Relaxed structures from a DFT study of Si at the Σ3 (112)[1-10] symmetric tilt grain boundary in fcc Cu

They can include metastable forms and reference structures, such as a clean host or a free molecule. Learned potentials proposed many of the starting structures, and made any amorphous part.

A slab (231 Cu and 1 Si atoms), relaxed in r2SCAN with the first 20 atoms held:
232
Lattice="5.0567 6.1932 0 -5.0567 6.1932 0 0 0 54.39" pbc="T T F"
Cu -2.526 3.67 26.237
Cu 0.003 3.67 26.237
Cu 2.531 3.67 26.237
Cu 0.003 9.863 26.237
Cu -3.79 5.796 26.675
Cu -1.262 5.796 26.675
Cu 1.267 5.796 26.675
Cu 3.795 5.796 26.675
Cu -1.262 1.969 27.656
Cu 1.267 1.969 27.656
Cu -1.262 8.162 27.656
Cu 1.267 8.162 27.656
Cu 0.003 0.103 28.703
Cu -1.262 4.193 28.675
Cu 1.267 4.193 28.675
Cu -2.526 6.297 28.703
Cu 0.003 6.297 28.703
Cu 2.531 6.297 28.703
Cu -1.262 10.386 28.675
Cu 1.267 10.386 28.675
Cu -1.27 3.797 6.469
Cu 1.272 3.839 6.49
Cu -1.298 10.034 6.489
Cu 1.245 9.991 6.469
Cu -2.541 5.818 7.09
Cu -0.002 5.829 7.08
Si 2.516 5.827 7.092
Cu -0.022 12.024 7.077
Cu -1.292 1.645 7.707
Cu 1.254 1.673 7.748
Cu 1.265 7.839 7.708
Cu -1.28 7.865 7.749
Cu -2.54 3.706 8.549
Cu -0.026 3.686 8.557
Cu 2.516 3.706 8.593
Cu 0.001 9.881 8.557
Cu -3.807 5.805 9.253
Cu -1.272 5.804 9.254
Cu 1.259 5.791 9.265
Cu 3.774 5.793 9.264
Cu -0.013 1.657 9.975
Cu -2.539 7.855 9.991
Cu -0.007 7.851 9.977
Cu 2.518 7.866 9.982
Cu -1.274 3.736 10.724
Cu 1.246 3.724 10.74
Cu -1.265 9.918 10.739
Cu 1.255 9.93 10.724
Cu -2.538 5.798 11.447
Cu -0.009 5.798 11.447
Cu -0.01 11.991 11.446
Cu 2.519 5.797 11.461
Cu -1.272 1.666 12.172
Cu 1.254 1.663 12.182
Cu -1.272 7.857 12.182
Cu 1.255 7.859 12.172
Cu -2.536 3.73 12.91
Cu -0.012 3.728 12.918
Cu 2.52 3.729 12.918
Cu -0.005 9.921 12.918
Cu -3.799 5.791 13.642
Cu -1.271 5.792 13.642
Cu 1.255 5.792 13.647
Cu 3.788 5.792 13.646
Cu -0.008 1.661 14.369
Cu -2.534 7.853 14.371
Cu -0.004 7.854 14.369
Cu 2.523 7.854 14.363
Cu -1.272 3.724 15.103
Cu 1.259 3.724 15.105
Cu -1.269 9.917 15.104
Cu 1.261 9.917 15.104
Cu -2.533 5.787 15.831
Cu -0.006 5.787 15.834
Cu 2.524 5.789 15.834
Cu -0.004 11.981 15.834
Cu -1.27 1.658 16.558
Cu 1.258 1.658 16.559
Cu -1.268 7.851 16.558
Cu 1.261 7.851 16.558
Cu -2.532 3.72 17.299
Cu -0.005 3.722 17.296
Cu 2.525 3.722 17.297
Cu -0.003 9.914 17.296
Cu -3.794 5.783 18.023
Cu -1.268 5.784 18.023
Cu 1.261 5.783 18.023
Cu 3.791 5.782 18.023
Cu -0.002 1.655 18.744
Cu -2.53 7.848 18.744
Cu -0.001 7.848 18.745
Cu 2.527 7.848 18.746
Cu -1.265 3.719 19.495
Cu 1.263 3.718 19.495
Cu -1.265 9.911 19.495
Cu 1.262 9.912 19.495
Cu -2.529 5.78 20.211
Cu -0.001 5.78 20.21
Cu 2.528 5.78 20.209
Cu -0.001 11.973 20.21
Cu -1.264 1.654 20.928
Cu 1.264 1.653 20.927
Cu -1.264 7.846 20.927
Cu 1.264 7.847 20.928
Cu -2.528 3.715 21.702
Cu 0.001 3.715 21.703
Cu 2.529 3.716 21.703
Cu 0 9.909 21.703
Cu -3.791 5.773 22.392
Cu -1.263 5.773 22.392
Cu 1.265 5.773 22.391
Cu 3.794 5.773 22.391
Cu 0.002 1.65 23.104
Cu -2.527 7.844 23.103
Cu 0.002 7.844 23.104
Cu 2.53 7.844 23.105
Cu -1.262 3.71 23.931
Cu 1.266 3.71 23.93
Cu -1.262 9.903 23.931
Cu 1.267 9.903 23.93
Cu -2.526 5.762 24.556
Cu 0.003 5.762 24.555
Cu 2.531 5.762 24.555
Cu 0.003 11.955 24.555
Cu -1.26 1.648 25.266
Cu 1.269 1.648 25.266
Cu -1.261 7.841 25.265
Cu 1.268 7.841 25.266
Cu 0.005 2.363 29.82
Cu -2.524 8.556 29.82
Cu 0.004 8.556 29.82
Cu 2.533 8.556 29.82
Cu -3.788 6.604 30.742
Cu -1.259 6.604 30.742
Cu 1.269 6.604 30.742
Cu 3.797 6.604 30.742
Cu -2.522 4.52 31.044
Cu 0.006 4.52 31.044
Cu 2.534 4.52 31.044
Cu 0.006 10.713 31.044
Cu -1.258 2.549 32.007
Cu 1.27 2.549 32.007
Cu -1.258 8.742 32.007
Cu 1.27 8.742 32.007
Cu 0.005 0.492 32.82
Cu -2.523 6.686 32.82
Cu 0.005 6.686 32.82
Cu 2.534 6.686 32.82
Cu -1.26 4.622 33.361
Cu 1.269 4.622 33.361
Cu -1.26 10.816 33.361
Cu 1.269 10.816 33.361
Cu 0.005 2.584 34.195
Cu -2.524 8.778 34.195
Cu 0.004 8.778 34.195
Cu 2.533 8.778 34.195
Cu -3.789 6.706 34.952
Cu -1.26 6.706 34.952
Cu 1.268 6.706 34.952
Cu 3.796 6.706 34.952
Cu -2.526 4.645 35.605
Cu 0.003 4.645 35.605
Cu 2.531 4.645 35.605
Cu 0.003 10.838 35.605
Cu -1.262 2.59 36.382
Cu 1.267 2.59 36.382
Cu -1.262 8.783 36.382
Cu 1.267 8.783 36.382
Cu 0.001 0.522 37.119
Cu -2.527 6.715 37.119
Cu 0.001 6.715 37.119
Cu 2.53 6.715 37.119
Cu -3.792 4.654 37.818
Cu -1.264 4.654 37.818
Cu 1.264 4.654 37.818
Cu 3.793 4.654 37.818
Cu 0.001 2.593 38.568
Cu -2.528 8.786 38.568
Cu 0.001 8.786 38.568
Cu 2.529 8.786 38.568
Cu -3.793 6.721 39.301
Cu -1.264 6.721 39.301
Cu 1.264 6.721 39.301
Cu 3.793 6.721 39.301
Cu -2.53 4.659 40.018
Cu -0.001 4.659 40.018
Cu 2.527 4.659 40.018
Cu -0.001 10.852 40.018
Cu -1.266 2.598 40.754
Cu 1.262 2.598 40.754
Cu -1.266 8.791 40.754
Cu 1.262 8.791 40.754
Cu -0.003 0.532 41.486
Cu -2.531 6.725 41.486
Cu -0.002 6.725 41.486
Cu 2.526 6.725 41.486
Cu -3.795 4.663 42.215
Cu -1.267 4.663 42.215
Cu 1.262 4.663 42.215
Cu 3.79 4.663 42.215
Cu -0.003 2.6 42.943
Cu -2.531 8.794 42.943
Cu -0.003 8.794 42.943
Cu 2.526 8.794 42.943
Cu -3.796 6.729 43.673
Cu -1.268 6.729 43.673
Cu 1.26 6.729 43.673
Cu 3.789 6.729 43.673
Cu -2.533 4.66 44.41
Cu -0.005 4.66 44.41
Cu 2.523 4.66 44.41
Cu -0.005 10.853 44.41
Cu -1.27 2.604 45.129
Cu 1.258 2.604 45.129
Cu -1.27 8.797 45.129
Cu 1.258 8.797 45.129
Cu -0.006 0.504 45.843
Cu -2.534 6.697 45.843
Cu -0.006 6.697 45.843
Cu 2.523 6.697 45.843
Cu -1.27 4.646 46.642
Cu 1.258 4.646 46.642
Cu 3.786 4.646 46.642
Cu 1.258 10.839 46.642
Cu -0.005 2.602 47.297
Cu -2.534 8.796 47.297
Cu -0.005 8.796 47.297
Cu 2.523 8.796 47.297
Cu -3.798 6.769 47.926
Cu -1.269 6.769 47.926
Cu 1.259 6.769 47.926
Cu 3.787 6.769 47.926

A slab (231 Cu and 1 Si atoms), relaxed in r2SCAN with the first 20 atoms held:
232
Lattice="5.0567 6.1932 0 -5.0567 6.1932 0 0 0 54.39" pbc="T T F"
Cu -2.526 3.67 26.237
Cu 0.003 3.67 26.237
Cu 2.531 3.67 26.237
Cu 0.003 9.863 26.237
Cu -3.79 5.796 26.675
Cu -1.262 5.796 26.675
Cu 1.267 5.796 26.675
Cu 3.795 5.796 26.675
Cu -1.262 1.969 27.656
Cu 1.267 1.969 27.656
Cu -1.262 8.162 27.656
Cu 1.267 8.162 27.656
Cu 0.003 0.103 28.703
Cu -1.262 4.193 28.675
Cu 1.267 4.193 28.675
Cu -2.526 6.297 28.703
Cu 0.003 6.297 28.703
Cu 2.531 6.297 28.703
Cu -1.262 10.386 28.675
Cu 1.267 10.386 28.675
Cu -1.277 3.78 6.469
Cu 1.233 3.811 6.463
Cu -1.276 9.893 6.494
Cu 1.27 10.006 6.464
Cu -2.529 5.831 7.091
Cu -0.022 5.832 7.09
Cu 2.525 5.794 7.097
Cu -0.022 11.987 7.099
Cu -1.277 1.652 7.747
Cu 1.268 1.662 7.732
Si -1.276 7.807 7.731
Cu 1.236 7.857 7.731
Cu -2.539 3.706 8.552
Cu -0.014 3.706 8.552
Cu 2.513 3.698 8.561
Cu -0.009 9.893 8.562
Cu -3.814 5.792 9.268
Cu -1.276 5.787 9.287
Cu 1.262 5.793 9.269
Cu 3.781 5.801 9.266
Cu -0.007 1.666 9.975
Cu -2.527 7.851 9.971
Cu -0.024 7.852 9.971
Cu 2.514 7.86 9.976
Cu -1.275 3.735 10.729
Cu 1.251 3.732 10.727
Cu -1.275 9.938 10.737
Cu 1.256 9.925 10.726
Cu -2.541 5.8 11.463
Cu -0.007 5.8 11.463
Cu 2.518 5.805 11.454
Cu -0.009 11.998 11.454
Cu -1.274 1.672 12.174
Cu 1.258 1.672 12.171
Cu -1.274 7.864 12.183
Cu 1.252 7.865 12.17
Cu -2.535 3.733 12.919
Cu -0.011 3.733 12.919
Cu 2.518 3.734 12.914
Cu -0.007 9.927 12.914
Cu -3.802 5.796 13.646
Cu 1.258 5.796 13.646
Cu 3.785 5.798 13.643
Cu -1.272 5.797 13.651
Cu -0.005 1.665 14.366
Cu -2.537 7.859 14.371
Cu -0.004 7.859 14.37
Cu 2.521 7.858 14.366
Cu -1.27 3.727 15.108
Cu 1.258 3.728 15.104
Cu -1.27 9.921 15.099
Cu 1.258 9.921 15.104
Cu -2.535 5.791 15.835
Cu -0.004 5.791 15.834
Cu 2.524 5.791 15.834
Cu -0.007 11.985 15.835
Cu -1.27 1.662 16.558
Cu 1.258 1.662 16.561
Cu -1.269 7.855 16.559
Cu 1.26 7.855 16.562
Cu -2.534 3.725 17.298
Cu -0.004 3.725 17.297
Cu 2.525 3.724 17.295
Cu -0.006 9.917 17.296
Cu -3.797 5.787 18.024
Cu -1.267 5.786 18.022
Cu 1.262 5.786 18.025
Cu 3.789 5.787 18.025
Cu -0.003 1.658 18.746
Cu -2.53 7.851 18.747
Cu -0.003 7.851 18.747
Cu 2.527 7.851 18.746
Cu -1.266 3.72 19.495
Cu 1.263 3.721 19.495
Cu -1.266 9.914 19.495
Cu 1.262 9.914 19.495
Cu -2.529 5.782 20.21
Cu -0.002 5.782 20.21
Cu 2.527 5.782 20.212
Cu -0.001 11.975 20.211
Cu -1.265 1.655 20.93
Cu 1.263 1.654 20.928
Cu -1.265 7.848 20.93
Cu 1.264 7.848 20.928
Cu -2.529 3.716 21.702
Cu 0 3.716 21.703
Cu 2.528 3.716 21.703
Cu 0 9.909 21.702
Cu -3.791 5.774 22.392
Cu -1.263 5.774 22.393
Cu 1.265 5.774 22.392
Cu 3.793 5.774 22.392
Cu 0.002 1.651 23.104
Cu -2.527 7.845 23.104
Cu 0.002 7.845 23.104
Cu 2.53 7.845 23.105
Cu -1.262 3.711 23.93
Cu 1.266 3.711 23.931
Cu -1.262 9.904 23.931
Cu 1.266 9.904 23.931
Cu -2.526 5.763 24.556
Cu 0.003 5.763 24.556
Cu 2.531 5.762 24.555
Cu 0.002 11.956 24.555
Cu -1.261 1.648 25.266
Cu 1.268 1.648 25.266
Cu -1.26 7.841 25.265
Cu 1.268 7.841 25.266
Cu 0.004 2.363 29.819
Cu -2.525 8.556 29.82
Cu 0.004 8.556 29.819
Cu 2.532 8.556 29.82
Cu -3.789 6.604 30.742
Cu -1.26 6.604 30.742
Cu 1.268 6.604 30.742
Cu 3.796 6.604 30.742
Cu -2.524 4.52 31.043
Cu 0.005 4.52 31.042
Cu 2.533 4.52 31.043
Cu 0.005 10.714 31.043
Cu -1.26 2.55 32.006
Cu 1.268 2.55 32.006
Cu -1.26 8.743 32.006
Cu 1.268 8.743 32.006
Cu 0.003 0.494 32.82
Cu -2.525 6.687 32.82
Cu 0.003 6.687 32.82
Cu 2.532 6.687 32.82
Cu -1.262 4.624 33.36
Cu 1.266 4.624 33.36
Cu -1.262 10.817 33.36
Cu 1.266 10.817 33.36
Cu 0.002 2.586 34.195
Cu -2.527 8.779 34.195
Cu 0.002 8.779 34.195
Cu 2.53 8.779 34.194
Cu -3.792 6.708 34.951
Cu -1.264 6.708 34.951
Cu 1.265 6.708 34.951
Cu 3.793 6.708 34.951
Cu -2.529 4.647 35.604
Cu -0.001 4.647 35.604
Cu 2.528 4.647 35.604
Cu -0.001 10.84 35.604
Cu -1.266 2.592 36.381
Cu 1.263 2.592 36.381
Cu -1.266 8.785 36.381
Cu 1.263 8.785 36.381
Cu -0.003 0.524 37.118
Cu -2.531 6.717 37.118
Cu -0.003 6.717 37.118
Cu 2.525 6.717 37.118
Cu -3.797 4.656 37.817
Cu -1.268 4.656 37.817
Cu 1.26 4.656 37.817
Cu 3.788 4.656 37.817
Cu -0.004 2.595 38.567
Cu -2.533 8.788 38.567
Cu -0.004 8.788 38.567
Cu 2.524 8.789 38.567
Cu -3.798 6.723 39.3
Cu -1.269 6.723 39.3
Cu 1.259 6.723 39.3
Cu 3.787 6.723 39.3
Cu -2.535 4.661 40.017
Cu -0.007 4.661 40.017
Cu 2.522 4.661 40.017
Cu -0.007 10.854 40.017
Cu -1.272 2.6 40.753
Cu 1.257 2.6 40.753
Cu -1.272 8.793 40.753
Cu 1.257 8.793 40.753
Cu -0.008 0.534 41.484
Cu -2.537 6.727 41.485
Cu -0.008 6.727 41.485
Cu 2.52 6.727 41.484
Cu -3.801 4.665 42.214
Cu -1.273 4.665 42.214
Cu 1.256 4.665 42.214
Cu 3.784 4.665 42.214
Cu -0.009 2.603 42.942
Cu -2.537 8.796 42.942
Cu -0.009 8.796 42.942
Cu 2.519 8.796 42.942
Cu -3.803 6.731 43.672
Cu -1.274 6.731 43.672
Cu 1.254 6.731 43.672
Cu 3.782 6.731 43.672
Cu -2.54 4.662 44.41
Cu -0.012 4.662 44.41
Cu 2.517 4.662 44.41
Cu -0.012 10.856 44.41
Cu -1.277 2.606 45.128
Cu 1.252 2.606 45.128
Cu -1.276 8.8 45.128
Cu 1.252 8.8 45.128
Cu -0.013 0.506 45.842
Cu -2.541 6.699 45.842
Cu -0.013 6.699 45.842
Cu 2.516 6.699 45.842
Cu -1.277 4.648 46.641
Cu 1.251 4.648 46.641
Cu 3.78 4.648 46.641
Cu 1.251 10.841 46.641
Cu -0.012 2.605 47.296
Cu -2.541 8.798 47.296
Cu -0.012 8.798 47.296
Cu 2.516 8.798 47.296
Cu -3.804 6.772 47.925
Cu -1.276 6.772 47.925
Cu 1.252 6.772 47.925
Cu 3.781 6.772 47.925

A slab (232 Cu and 1 Si atoms), relaxed in r2SCAN with the first 20 atoms held:
233
Lattice="5.0567 6.1932 0 -5.0567 6.1932 0 0 0 54.39" pbc="T T F"
Cu -2.526 3.67 26.237
Cu 0.003 3.67 26.237
Cu 2.531 3.67 26.237
Cu 0.003 9.863 26.237
Cu -3.79 5.796 26.675
Cu -1.262 5.796 26.675
Cu 1.267 5.796 26.675
Cu 3.795 5.796 26.675
Cu -1.262 1.969 27.656
Cu 1.267 1.969 27.656
Cu -1.262 8.162 27.656
Cu 1.267 8.162 27.656
Cu 0.003 0.103 28.703
Cu -1.262 4.193 28.675
Cu 1.267 4.193 28.675
Cu -2.526 6.297 28.703
Cu 0.003 6.297 28.703
Cu 2.531 6.297 28.703
Cu -1.262 10.386 28.675
Cu 1.267 10.386 28.675
Cu -2.423 8.027 5.811
Cu -1.295 3.78 6.448
Cu 1.266 3.765 6.422
Si -1.286 10.002 6.438
Cu 1.187 9.954 6.441
Cu -2.548 5.826 7.035
Cu -0.032 11.997 7.03
Cu -0.017 5.8 7.076
Cu 2.523 5.788 7.079
Cu -1.283 1.67 7.738
Cu 1.212 1.634 7.77
Cu 1.284 7.837 7.768
Cu -1.21 7.853 7.822
Cu -2.554 3.724 8.528
Cu -0.009 3.72 8.533
Cu 2.521 3.715 8.591
Cu -0.025 9.911 8.569
Cu -3.802 5.8 9.25
Cu 3.789 5.819 9.25
Cu -1.283 5.806 9.268
Cu 1.242 5.808 9.252
Cu -0.006 1.676 9.976
Cu -2.542 7.856 10.002
Cu -0.001 7.861 10.013
Cu 2.523 7.868 9.982
Cu -1.276 3.741 10.712
Cu 1.245 3.739 10.728
Cu 1.261 9.932 10.723
Cu -1.271 9.931 10.751
Cu 2.519 5.8 11.434
Cu -0.008 11.994 11.443
Cu -2.54 5.799 11.456
Cu -0.009 5.8 11.457
Cu -1.27 1.673 12.17
Cu 1.252 1.671 12.183
Cu -1.273 7.863 12.193
Cu 1.262 7.864 12.185
Cu -2.534 3.733 12.915
Cu -0.012 3.734 12.917
Cu 2.516 3.735 12.918
Cu -0.002 9.928 12.922
Cu -3.802 5.797 13.643
Cu -1.272 5.796 13.645
Cu 1.261 5.798 13.641
Cu 3.784 5.798 13.637
Cu -0.009 1.666 14.371
Cu -2.537 7.86 14.375
Cu -0.004 7.86 14.375
Cu 2.527 7.859 14.371
Cu -1.27 3.73 15.106
Cu 1.257 3.73 15.104
Cu -1.27 9.923 15.102
Cu 1.263 9.924 15.107
Cu -2.534 5.792 15.833
Cu -0.003 5.792 15.83
Cu 2.524 5.792 15.834
Cu -0.007 11.986 15.832
Cu -1.268 1.662 16.562
Cu 1.258 1.664 16.562
Cu -1.269 7.856 16.561
Cu 1.262 7.857 16.56
Cu -2.532 3.726 17.301
Cu -0.004 3.726 17.299
Cu 2.524 3.725 17.295
Cu -0.004 9.918 17.296
Cu -3.796 5.787 18.022
Cu -1.267 5.787 18.021
Cu 1.261 5.788 18.024
Cu 3.79 5.787 18.025
Cu -0.002 1.659 18.747
Cu -2.531 7.852 18.747
Cu -0.001 7.852 18.746
Cu 2.526 7.851 18.746
Cu -1.265 3.722 19.497
Cu 1.263 3.723 19.494
Cu -1.266 9.915 19.494
Cu 1.262 9.915 19.495
Cu -2.529 5.783 20.209
Cu -0.001 5.783 20.211
Cu 2.527 5.783 20.211
Cu -0.001 11.976 20.211
Cu -1.265 1.656 20.929
Cu 1.263 1.656 20.929
Cu -1.264 7.849 20.928
Cu 1.265 7.849 20.929
Cu -2.528 3.717 21.703
Cu 0 3.717 21.703
Cu 2.528 3.717 21.702
Cu 0 9.911 21.702
Cu -3.791 5.775 22.392
Cu -1.264 5.775 22.393
Cu 1.265 5.775 22.392
Cu 3.794 5.774 22.392
Cu 0.001 1.652 23.104
Cu -2.526 7.846 23.103
Cu 0.002 7.845 23.103
Cu 2.53 7.846 23.105
Cu -1.262 3.711 23.931
Cu 1.266 3.711 23.931
Cu -1.262 9.904 23.93
Cu 1.266 9.905 23.931
Cu -2.526 5.764 24.557
Cu 0.003 5.763 24.556
Cu 2.531 5.763 24.555
Cu 0.002 11.956 24.556
Cu -1.261 1.648 25.266
Cu 1.268 1.648 25.265
Cu -1.26 7.841 25.265
Cu 1.268 7.842 25.266
Cu 0.004 2.362 29.82
Cu -2.525 8.556 29.82
Cu 0.004 8.556 29.819
Cu 2.532 8.556 29.82
Cu -3.789 6.603 30.742
Cu -1.26 6.603 30.742
Cu 1.268 6.603 30.742
Cu 3.797 6.603 30.742
Cu -2.523 4.519 31.044
Cu 0.005 4.519 31.044
Cu 2.533 4.519 31.044
Cu 0.005 10.712 31.044
Cu -1.259 2.548 32.007
Cu 1.269 2.548 32.007
Cu -1.259 8.741 32.007
Cu 1.269 8.741 32.007
Cu 0.004 0.491 32.82
Cu -2.525 6.684 32.82
Cu 0.004 6.684 32.82
Cu 2.532 6.684 32.82
Cu -1.261 4.621 33.361
Cu 1.267 4.621 33.361
Cu -1.261 10.814 33.362
Cu 1.267 10.814 33.361
Cu 0.003 2.583 34.195
Cu -2.526 8.776 34.195
Cu 0.003 8.776 34.195
Cu 2.531 8.776 34.195
Cu -3.791 6.704 34.952
Cu -1.262 6.704 34.951
Cu 1.266 6.704 34.952
Cu 3.794 6.704 34.952
Cu -2.528 4.643 35.605
Cu 0 4.643 35.605
Cu 2.529 4.643 35.605
Cu 0.001 10.837 35.605
Cu -1.264 2.588 36.381
Cu 1.264 2.588 36.381
Cu -1.264 8.781 36.381
Cu 1.264 8.781 36.381
Cu -0.002 0.52 37.119
Cu -2.53 6.713 37.118
Cu -0.001 6.713 37.118
Cu 2.527 6.713 37.119
Cu -3.795 4.652 37.818
Cu -1.267 4.652 37.818
Cu 1.262 4.652 37.818
Cu 3.79 4.652 37.818
Cu -0.002 2.591 38.568
Cu -2.531 8.784 38.568
Cu -0.002 8.784 38.568
Cu 2.526 8.784 38.568
Cu -3.796 6.719 39.3
Cu -1.267 6.719 39.3
Cu 1.261 6.719 39.3
Cu 3.789 6.719 39.301
Cu -2.533 4.657 40.018
Cu -0.005 4.657 40.018
Cu 2.524 4.657 40.018
Cu -0.004 10.85 40.018
Cu -1.27 2.595 40.754
Cu 1.259 2.596 40.754
Cu -1.27 8.789 40.754
Cu 1.259 8.789 40.754
Cu -0.006 0.529 41.485
Cu -2.534 6.723 41.485
Cu -0.006 6.723 41.485
Cu 2.522 6.723 41.485
Cu -3.799 4.66 42.215
Cu -1.27 4.66 42.215
Cu 1.258 4.66 42.215
Cu 3.786 4.66 42.215
Cu -0.007 2.598 42.943
Cu -2.535 8.791 42.943
Cu -0.007 8.791 42.943
Cu 2.522 8.791 42.943
Cu -3.8 6.727 43.673
Cu -1.272 6.726 43.673
Cu 1.256 6.726 43.673
Cu 3.785 6.726 43.673
Cu -2.537 4.658 44.41
Cu -0.009 4.658 44.41
Cu 2.519 4.658 44.411
Cu -0.009 10.851 44.411
Cu -1.274 2.601 45.129
Cu 1.254 2.602 45.129
Cu -1.274 8.795 45.129
Cu 1.254 8.795 45.129
Cu -0.01 0.501 45.843
Cu -2.538 6.694 45.843
Cu -0.01 6.694 45.843
Cu 2.518 6.694 45.842
Cu -1.274 4.643 46.642
Cu 1.254 4.643 46.642
Cu 3.782 4.643 46.642
Cu 1.254 10.836 46.642
Cu -0.009 2.6 47.297
Cu -2.538 8.793 47.297
Cu -0.009 8.793 47.297
Cu 2.519 8.793 47.296
Cu -3.802 6.767 47.926
Cu -1.274 6.767 47.926
Cu 1.255 6.767 47.926
Cu 3.783 6.767 47.926
